Relaxed structures from a DFT study of an NbOI2-type monolayer of NbOCl2; at +4% strain along the metal-oxygen chain axis with the other axis held

They can include metastable forms, forms that only their symmetry keeps from distorting, and reference structures, such as a clean host or a free molecule. Many lattices were held, and may come from another functional.

A free-standing sheet (4 Cl, 2 Nb and 2 O atoms), relaxed in r2SCAN+rVV10:
8
Lattice="4.0202 0 0 0 6.6802 0 0 0 18" pbc="T T F"
Cl 0.051 0 7.052
Cl 0.051 3.34 7.322
Nb 0.051 1.465 9
O 2.061 1.499 9
Nb 0.051 5.215 9
O 2.061 5.182 9
Cl 0.051 3.34 10.678
Cl 0.051 0 10.948

A free-standing sheet (4 Cl, 2 Nb and 2 O atoms), relaxed in r2SCAN+rVV10:
8
Lattice="4.0202 0 0 0 6.6802 0 0 0 18" pbc="T T F"
Cl 0.003 0 7.092
Cl 3.975 3.34 7.368
Nb 0.241 1.465 9.033
O 2.015 1.509 9.033
Nb 0.241 5.215 9.033
O 2.015 5.172 9.033
Cl 3.975 3.34 10.697
Cl 0.003 0 10.973

A free-standing sheet (4 Cl, 2 Nb and 2 O atoms), relaxed in r2SCAN+rVV10:
8
Lattice="4.0202 0 0 0 6.6802 0 0 0 18" pbc="T T F"
Cl 0.051 0 7.049
Cl 0.051 3.34 7.344
O 2.073 1.467 9
Nb 3.852 1.455 9
Nb 0.271 5.225 9
O 2.05 5.213 9
Cl 0.051 3.34 10.656
Cl 0.051 0 10.951

A free-standing sheet (4 Cl, 2 Nb and 2 O atoms), relaxed in r2SCAN+rVV10 while held at one point of the path of reversal:
8
Lattice="4.0202 0 0 0 6.6802 0 0 0 18" pbc="T T F"
Cl 0.051 0 7.082
Cl 0.051 3.34 7.377
O 2.073 1.468 9.033
Nb 3.852 1.455 9.033
Nb 0.271 5.225 9.033
O 2.05 5.213 9.033
Cl 0.051 3.34 10.689
Cl 0.051 0 10.984

A free-standing sheet (4 Cl, 2 Nb and 2 O atoms), relaxed in r2SCAN:
8
Lattice="4.036 0 0 0 6.7124 0 0 0 18" pbc="T T F"
Cl 0.051 0 7.054
Cl 0.051 3.356 7.328
Nb 0.051 1.47 9
O 2.069 1.502 9
Nb 0.051 5.242 9
O 2.069 5.21 9
Cl 0.051 3.356 10.672
Cl 0.051 0 10.946

A free-standing sheet (4 Cl, 2 Nb and 2 O atoms), relaxed in r2SCAN:
8
Lattice="4.036 0 0 0 6.7124 0 0 0 18" pbc="T T F"
Cl 0.004 0 7.094
Cl 3.992 3.356 7.374
Nb 0.247 1.47 9.033
O 2.016 1.513 9.033
Nb 0.247 5.242 9.033
O 2.017 5.2 9.033
Cl 3.992 3.356 10.692
Cl 0.003 0 10.971

A free-standing sheet (4 Cl, 2 Nb and 2 O atoms), relaxed in r2SCAN:
8
Lattice="4.036 0 0 0 6.7124 0 0 0 18" pbc="T T F"
Cl 0.051 0 7.051
Cl 0.051 3.356 7.35
O 2.09 1.47 9
Nb 3.864 1.46 9
O 2.049 5.243 9
Nb 0.275 5.253 9
Cl 0.051 3.356 10.65
Cl 0.051 0 10.949

A free-standing sheet (4 Cl, 2 Nb and 2 O atoms), relaxed in r2SCAN while held at one point of the path of reversal:
8
Lattice="4.036 0 0 0 6.7124 0 0 0 18" pbc="T T F"
Cl 0.051 0 7.083
Cl 0.051 3.356 7.383
O 2.09 1.47 9.033
Nb 3.864 1.46 9.033
O 2.049 5.242 9.033
Nb 0.275 5.253 9.033
Cl 0.051 3.356 10.683
Cl 0.051 0 10.982

A free-standing sheet (4 Cl, 2 Nb and 2 O atoms), relaxed in PBEsol:
8
Lattice="4.0231 0 0 0 6.6504 0 0 0 18" pbc="T T F"
Cl 0.051 0 7.071
Cl 0.051 3.325 7.335
Nb 0.051 1.465 9
O 2.063 1.496 9
Nb 0.051 5.186 9
O 2.063 5.155 9
Cl 0.051 3.325 10.665
Cl 0.051 0 10.929

A free-standing sheet (4 Cl, 2 Nb and 2 O atoms), relaxed in PBEsol:
8
Lattice="4.0231 0 0 0 6.6504 0 0 0 18" pbc="T T F"
Cl 0.004 0 7.113
Cl 3.974 3.325 7.382
Nb 0.242 1.466 9.033
O 2.019 1.507 9.033
O 2.019 5.143 9.033
Nb 0.242 5.185 9.033
Cl 3.974 3.325 10.683
Cl 0.004 0 10.952

A free-standing sheet (4 Cl, 2 Nb and 2 O atoms), relaxed in PBEsol:
8
Lattice="4.0231 0 0 0 6.6504 0 0 0 18" pbc="T T F"
Cl 0.051 0 7.069
Cl 0.051 3.325 7.359
O 2.071 1.464 9
Nb 3.853 1.454 9
Nb 0.272 5.197 9
O 2.054 5.187 9
Cl 0.051 3.325 10.641
Cl 0.051 0 10.931

A free-standing sheet (4 Cl, 2 Nb and 2 O atoms), relaxed in PBEsol while held at one point of the path of reversal:
8
Lattice="4.0231 0 0 0 6.6504 0 0 0 18" pbc="T T F"
Cl 0.051 0 7.102
Cl 0.051 3.325 7.391
O 2.071 1.464 9.033
Nb 3.853 1.454 9.033
Nb 0.272 5.197 9.033
O 2.055 5.186 9.033
Cl 0.051 3.325 10.674
Cl 0.051 0 10.964

A free-standing sheet (4 Cl, 2 Nb and 2 O atoms), relaxed in LDA:
8
Lattice="3.9739 0 0 0 6.5904 0 0 0 18" pbc="T T F"
Cl 0.051 0 7.08
Cl 0.051 3.295 7.339
Nb 0.051 1.455 9
O 2.038 1.487 9
Nb 0.051 5.136 9
O 2.038 5.104 9
Cl 0.051 3.295 10.661
Cl 0.051 0 10.92

A free-standing sheet (4 Cl, 2 Nb and 2 O atoms), relaxed in LDA:
8
Lattice="3.9739 0 0 0 6.5904 0 0 0 18" pbc="T T F"
Cl 0.003 0 7.122
Cl 3.925 3.295 7.387
Nb 0.223 1.456 9.033
O 2.012 1.495 9.033
Nb 0.223 5.134 9.033
O 2.012 5.095 9.033
Cl 3.926 3.295 10.679
Cl 0.002 0 10.943

A free-standing sheet (4 Cl, 2 Nb and 2 O atoms), relaxed in LDA:
8
Lattice="3.9739 0 0 0 6.5904 0 0 0 18" pbc="T T F"
Cl 0.051 0 7.08
Cl 0.051 3.295 7.363
Nb 3.818 1.445 9
O 2.023 1.457 9
Nb 0.257 5.146 9
O 2.052 5.133 9
Cl 0.051 3.295 10.637
Cl 0.051 0 10.92

A free-standing sheet (4 Cl, 2 Nb and 2 O atoms), relaxed in LDA while held at one point of the path of reversal:
8
Lattice="3.9739 0 0 0 6.5904 0 0 0 18" pbc="T T F"
Cl 0.051 0 7.112
Cl 0.05 3.296 7.396
Nb 3.818 1.445 9.033
O 2.023 1.457 9.033
Nb 0.258 5.146 9.033
O 2.052 5.133 9.033
Cl 0.051 3.295 10.67
Cl 0.05 0 10.953
